Relaxed crystal structures

Cu2ZnSiSe2S2 (C2), relaxed in HSE06:
{"group": "C2", "cell": {"a": 7.682, "b": 10.667, "c": 5.477, "beta": 134.88}, "sites": [["Cu", "2a", 0, 0, 0], ["Cu", "2b", 0, 0.2759, 0.5], ["Zn", "2a", 0, 0.5091, 0], ["Si", "2b", 0, 0.7687, 0.5], ["Se", "4c", 0.2548, 0.1455, 0.0198], ["S", "4c", 0.2303, 0.8842, 0.4995]]}

CsCuZrS3 (Cmcm), relaxed in HSE06:
{"group": "Cmcm", "cell": {"a": 3.791, "b": 15.547, "c": 9.846}, "sites": [["Cs", "4c", 0, 0.2576, 0.25], ["Cu", "4c", 0, 0.5338, 0.25], ["Zr", "4a", 0, 0, 0], ["S", "4c", 0, 0.9456, 0.25], ["S", "8f", 0, 0.3908, 0.5494]]}
